Relaxed surfaces of HfTeSe4 (P2/m)

Miller indices refer to the conventional cell with roughly a = 6.6 Å, b = 3.9 Å, c = 6.8 Å, beta = 90.4°. A slab's termination, or an adsorbate's site, needn't be the most stable one. Unless it was free, the lattice is the bulk crystal's, which may come from another functional.

A (100) slab (3 Hf, 12 Se and 3 Te atoms), relaxed in r2SCAN+rVV10:
18
Lattice="3.8363 0 0 0 6.7912 0 0 0 30.521" pbc="T T F"
Se 0 2.151 7.499
Se 1.918 5.717 7.559
Hf 0 0.005 9.109
Te 1.918 3.406 9.084
Se 1.918 1.092 10.646
Se 0 4.632 10.685
Se 0 2.228 13.669
Se 1.918 5.784 13.714
Hf 0 0.075 15.261
Te 1.918 3.471 15.261
Se 1.918 1.157 16.807
Se 0 4.713 16.852
Se 0 2.309 19.836
Se 1.918 5.85 19.875
Hf 0 0.145 21.412
Te 1.918 3.535 21.437
Se 1.918 1.225 22.962
Se 0 4.791 23.022
